Relaxed structures from a DFT study of the reaction SnCl4(g) + H* → SnCl3* + HCl(g) (exchange with a surface group; the two bonds swap partners) at a surface Ge atom on H-covered Ge(111)

They can include metastable forms and reference structures, such as a clean host or a free molecule. Learned potentials proposed many of the starting structures, and made any amorphous part.

A slab (Cl4Ge72H18Sn), relaxed in r2SCAN+rVV10 with the first 27 atoms held:
95
Lattice="12.0007 0 0 -6.0004 10.3929 0 0 0 32.5" pbc="T T F"
H 0 0 6
H 4 0 6
H 8.001 0 6
H -2 3.464 6
H 2 3.464 6
H 6 3.464 6
H -4 6.929 6
H 0 6.929 6
H 4 6.929 6
Ge 0 0 7.54
Ge 4 0 7.54
Ge 8.001 0 7.54
Ge -2 3.464 7.54
Ge 2 3.464 7.54
Ge 6 3.464 7.54
Ge -4 6.929 7.54
Ge 0 6.929 7.54
Ge 4 6.929 7.54
Ge 0 2.309 8.357
Ge 4 2.309 8.357
Ge 8.001 2.309 8.357
Ge -2 5.774 8.357
Ge 2 5.774 8.357
Ge 6 5.774 8.357
Ge -4 9.238 8.357
Ge 0 9.238 8.357
Ge 4 9.238 8.357
Ge 0.002 2.309 10.795
Ge 4.003 2.309 10.794
Ge 8.003 2.308 10.794
Ge -1.997 5.772 10.794
Ge 2.003 5.772 10.795
Ge 6.002 5.772 10.794
Ge -3.998 9.237 10.794
Ge 0.003 9.236 10.794
Ge 4.002 9.236 10.795
Ge 2.004 1.153 11.61
Ge 6.004 1.152 11.611
Ge 10.005 1.152 11.611
Ge 0.005 4.617 11.614
Ge 4.004 4.617 11.614
Ge 8.005 4.616 11.61
Ge -1.996 8.081 11.61
Ge 2.004 8.08 11.614
Ge 6.004 8.081 11.61
Ge 2.006 1.151 14.055
Ge 6.006 1.151 14.056
Ge 10.007 1.151 14.056
Ge 0.007 4.616 14.062
Ge 4.006 4.616 14.062
Ge 8.007 4.615 14.056
Ge -1.994 8.079 14.055
Ge 2.006 8.078 14.061
Ge 6.006 8.08 14.055
Ge -1.993 3.459 14.874
Ge 2.008 3.457 14.88
Ge 6.009 3.459 14.874
Ge -3.993 6.924 14.872
Ge 0.005 6.925 14.88
Ge 4.01 6.925 14.88
Ge -5.992 10.388 14.872
Ge -1.993 10.387 14.872
Ge 2.008 10.388 14.874
Ge 2.01 3.449 17.324
Ge -1.992 3.458 17.314
Ge 6.011 3.458 17.314
Ge -3.992 6.923 17.312
Ge 0.001 6.927 17.323
Ge 4.017 6.927 17.323
Ge -5.991 10.387 17.312
Ge -1.991 10.386 17.311
Ge 2.009 10.388 17.314
Ge 0.005 2.3 18.102
Ge 4.017 2.299 18.101
Ge 8.011 2.303 18.098
Ge -1.996 5.764 18.1
Ge 2.01 5.767 18.07
Ge 6.016 5.764 18.102
Ge -3.99 9.232 18.096
Ge 0.01 9.238 18.102
Ge 4.011 9.238 18.1
H -0.005 2.288 19.643
H 4.032 2.286 19.642
H 8.014 2.302 19.64
H -2.009 5.758 19.641
H 2.012 5.766 19.612
H 6.034 5.758 19.642
H -3.987 9.23 19.639
H 0.009 9.251 19.642
H 4.017 9.252 19.641
Cl 2.035 3.575 21.739
Cl 0.106 6.84 21.748
Cl 3.896 6.877 21.746
Sn 2.012 5.762 22.452
Cl 2.014 5.757 24.751

A slab (Cl4Ge72H18Sn), relaxed in r2SCAN+rVV10 with the first 27 atoms held:
95
Lattice="12.0007 0 0 -6.0004 10.3929 0 0 0 32.5" pbc="T T F"
H 0 0 6
H 4 0 6
H 8.001 0 6
H -2 3.464 6
H 2 3.464 6
H 6 3.464 6
H -4 6.929 6
H 0 6.929 6
H 4 6.929 6
Ge 0 0 7.54
Ge 4 0 7.54
Ge 8.001 0 7.54
Ge -2 3.464 7.54
Ge 2 3.464 7.54
Ge 6 3.464 7.54
Ge -4 6.929 7.54
Ge 0 6.929 7.54
Ge 4 6.929 7.54
Ge 0 2.309 8.357
Ge 4 2.309 8.357
Ge 8.001 2.309 8.357
Ge -2 5.774 8.357
Ge 2 5.774 8.357
Ge 6 5.774 8.357
Ge -4 9.238 8.357
Ge 0 9.238 8.357
Ge 4 9.238 8.357
Ge 0 2.308 10.794
Ge 4.003 2.308 10.794
Ge 8.002 2.308 10.793
Ge -1.998 5.771 10.794
Ge 2.001 5.772 10.796
Ge 6.002 5.771 10.794
Ge -3.998 9.236 10.793
Ge 0.003 9.237 10.794
Ge 4.001 9.237 10.794
Ge 2.004 1.153 11.608
Ge 6.005 1.153 11.611
Ge 10.002 1.153 11.612
Ge 0.003 4.616 11.614
Ge 4.003 4.616 11.613
Ge 8.004 4.616 11.612
Ge -1.995 8.08 11.606
Ge 2.004 8.081 11.614
Ge 6.003 8.081 11.607
Ge 2.006 1.151 14.051
Ge 6.007 1.152 14.057
Ge 10.003 1.152 14.059
Ge 0.004 4.615 14.061
Ge 4.005 4.615 14.06
Ge 8.006 4.613 14.058
Ge -1.994 8.079 14.05
Ge 2.005 8.08 14.061
Ge 6.006 8.078 14.051
Ge -1.994 3.459 14.881
Ge 2.006 3.457 14.875
Ge 6.008 3.459 14.879
Ge -3.992 6.924 14.865
Ge 0.004 6.925 14.877
Ge 4.009 6.925 14.875
Ge -5.993 10.387 14.864
Ge -1.993 10.387 14.865
Ge 2.006 10.388 14.882
Ge 2.009 3.447 17.318
Ge -1.992 3.459 17.325
Ge 6.009 3.457 17.321
Ge -3.991 6.925 17.303
Ge -0.001 6.927 17.323
Ge 4.018 6.927 17.318
Ge -5.992 10.386 17.301
Ge -1.994 10.384 17.303
Ge 2.007 10.386 17.326
Ge 0.008 2.295 18.099
Ge 4.012 2.294 18.096
Ge 8.009 2.302 18.107
Ge -1.999 5.77 18.104
Ge 2.01 5.766 18.065
Ge 6.018 5.769 18.097
Ge -3.992 9.232 18.088
Ge 0.002 9.236 18.105
Ge 4.015 9.236 18.099
H 0.012 2.267 19.639
H 4.012 2.268 19.636
H 8.009 2.303 19.65
H -2.019 5.783 19.646
H 2.013 5.764 19.609
H 6.04 5.782 19.637
H -3.989 9.23 19.63
H -0.021 9.248 19.646
H 4.041 9.246 19.64
Cl 0.115 4.662 21.677
Cl 3.914 4.668 21.707
Cl 2.012 7.959 21.669
Sn 2.008 5.769 22.377
Cl 1.984 5.787 24.677

A slab (Cl3Ge72H17Sn), relaxed in r2SCAN+rVV10 with the first 27 atoms held:
93
Lattice="12.0007 0 0 -6.0004 10.3929 0 0 0 32.5" pbc="T T F"
H 0 0 6
H 4 0 6
H 8.001 0 6
H -2 3.464 6
H 2 3.464 6
H 6 3.464 6
H -4 6.929 6
H 0 6.929 6
H 4 6.929 6
Ge 0 0 7.54
Ge 4 0 7.54
Ge 8.001 0 7.54
Ge -2 3.464 7.54
Ge 2 3.464 7.54
Ge 6 3.464 7.54
Ge -4 6.929 7.54
Ge 0 6.929 7.54
Ge 4 6.929 7.54
Ge 0 2.309 8.357
Ge 4 2.309 8.357
Ge 8.001 2.309 8.357
Ge -2 5.774 8.357
Ge 2 5.774 8.357
Ge 6 5.774 8.357
Ge -4 9.238 8.357
Ge 0 9.238 8.357
Ge 4 9.238 8.357
Ge 0.002 2.308 10.794
Ge 4.004 2.308 10.794
Ge 8.003 2.308 10.794
Ge -1.997 5.772 10.795
Ge 2.003 5.772 10.794
Ge 6.002 5.772 10.795
Ge -3.997 9.237 10.794
Ge 0.004 9.237 10.794
Ge 4.003 9.236 10.794
Ge 2.005 1.153 11.61
Ge 6.005 1.152 11.609
Ge 10.005 1.152 11.609
Ge 0.005 4.617 11.614
Ge 4.003 4.617 11.614
Ge 8.005 4.617 11.61
Ge -1.995 8.081 11.61
Ge 2.005 8.08 11.614
Ge 6.004 8.08 11.61
Ge 2.006 1.148 14.055
Ge 6.007 1.151 14.054
Ge 10.008 1.151 14.053
Ge 0.005 4.615 14.062
Ge 4.008 4.614 14.062
Ge 8.007 4.616 14.054
Ge -1.996 8.082 14.055
Ge 2.007 8.081 14.062
Ge 6.01 8.081 14.055
Ge -1.994 3.458 14.872
Ge 2.007 3.456 14.877
Ge 6.011 3.458 14.871
Ge -3.992 6.924 14.874
Ge 0.005 6.926 14.877
Ge 4.011 6.925 14.878
Ge -5.993 10.388 14.874
Ge -1.992 10.39 14.875
Ge 2.009 10.391 14.871
Ge 2.009 3.419 17.326
Ge -1.993 3.457 17.309
Ge 6.015 3.456 17.309
Ge -3.99 6.926 17.313
Ge -0.024 6.944 17.326
Ge 4.045 6.94 17.327
Ge -5.989 10.385 17.313
Ge -1.994 10.387 17.314
Ge 2.01 10.39 17.309
Ge 2.01 5.767 18.008
Ge -0.006 2.294 18.111
Ge 4.029 2.297 18.111
Ge 8.012 2.302 18.1
Ge -2.003 5.757 18.111
Ge 6.03 5.755 18.112
Ge -3.99 9.232 18.106
Ge 4.009 9.249 18.111
Ge 0.012 9.252 18.111
H -0.014 2.289 19.647
H 4.039 2.296 19.648
H 8.014 2.301 19.639
H -2.005 5.75 19.648
H 6.043 5.746 19.648
H -3.988 9.231 19.645
H 0.018 9.262 19.647
H 4.008 9.256 19.649
Sn 2.013 5.764 20.648
Cl 1.965 3.631 21.616
Cl 3.885 6.79 21.613
Cl 0.19 6.875 21.614
